Relaxed surfaces of BeS (P63mc)

Miller indices refer to the conventional cell with roughly a = 3.4 Å, c = 5.7 Å. A slab's termination, or an adsorbate's site, needn't be the most stable one. Unless it was free, the lattice is the bulk crystal's, which may come from another functional.

A (10-10) slab (10 Be and 10 S atoms), relaxed in r2SCAN+rVV10:
20
Lattice="3.4265 0 0 0 5.6508 0 0 0 26.459" pbc="T T F"
S 1.713 2.128 6.712
Be 1.713 0.24 7.23
Be 0 2.74 7.708
S 0 4.91 7.762
S 0 2.093 9.761
Be 0 5.637 9.789
Be 1.713 2.787 10.75
S 1.713 4.909 10.755
S 1.713 2.091 12.739
Be 1.713 5.63 12.735
Be 0 2.805 13.724
S 0 4.916 13.72
S 0 2.083 15.704
Be 0 5.613 15.709
Be 1.713 2.812 16.67
S 1.713 4.919 16.698
S 1.713 2.085 18.697
Be 1.713 5.565 18.751
Be 0 3.065 19.229
S 0 4.954 19.747

A (11-20) slab (14 Be and 14 S atoms), relaxed in r2SCAN+rVV10:
28
Lattice="5.6508 0 0 0 5.9349 0 0 0 23.8796" pbc="T T F"
S 4.918 1.941 6.719
S 2.093 3.994 6.719
Be 2.993 2.262 7.174
Be 0.168 3.673 7.174
Be 5.611 1.008 8.448
Be 2.786 4.927 8.448
S 2.087 0.986 8.501
S 4.913 4.949 8.501
Be 2.798 1.977 10.237
S 4.914 1.973 10.219
S 2.088 3.962 10.219
Be 5.623 3.958 10.237
S 2.084 0.986 11.94
Be 5.621 0.993 11.94
Be 2.796 4.942 11.94
S 4.909 4.949 11.94
Be 2.798 1.977 13.642
Be 5.623 3.958 13.642
S 4.914 1.973 13.66
S 2.088 3.962 13.66
S 2.087 0.986 15.379
Be 5.611 1.008 15.432
Be 2.786 4.927 15.432
S 4.913 4.949 15.379
Be 2.993 2.262 16.706
Be 0.168 3.673 16.706
S 4.918 1.941 17.161
S 2.093 3.994 17.161

A (21-30) slab (20 Be and 20 S atoms), relaxed in r2SCAN+rVV10:
40
Lattice="5.6508 0 0 0 9.0657 0 0 0 24.0682" pbc="T T F"
S 2.099 7.143 6.718
S 4.917 5.132 7.111
Be 0.185 6.909 7.222
Be 2.991 5.532 7.5
S 2.105 1.328 7.824
Be 2.737 8.459 8.215
Be 0.209 1.153 8.323
S 4.9 8.422 8.262
S 2.088 4.519 9.038
Be 5.614 4.537 8.979
Be 2.782 2.537 9.352
S 4.91 2.588 9.41
S 2.083 7.771 10.154
Be 5.621 7.756 10.184
Be 2.789 5.828 10.55
S 4.908 5.815 10.535
S 2.085 1.944 11.274
Be 5.625 1.953 11.305
S 4.903 0.003 11.654
Be 2.785 9.064 11.653
S 2.078 5.177 12.414
Be 5.611 5.182 12.415
Be 2.799 3.227 12.763
S 4.911 3.237 12.794
S 2.082 8.431 13.533
Be 5.615 8.418 13.519
Be 2.796 6.49 13.884
S 4.909 6.475 13.914
S 2.085 2.593 14.659
Be 5.608 2.644 14.716
S 4.913 0.661 15.03
Be 2.789 0.643 15.089
Be 3.034 4.027 15.745
S 2.074 5.824 15.806
Be 5.562 5.787 15.853
S 4.931 3.853 16.244
Be 0.165 8.714 16.568
Be 3.01 7.337 16.846
S 2.092 0.048 16.958
S 4.924 7.103 17.35
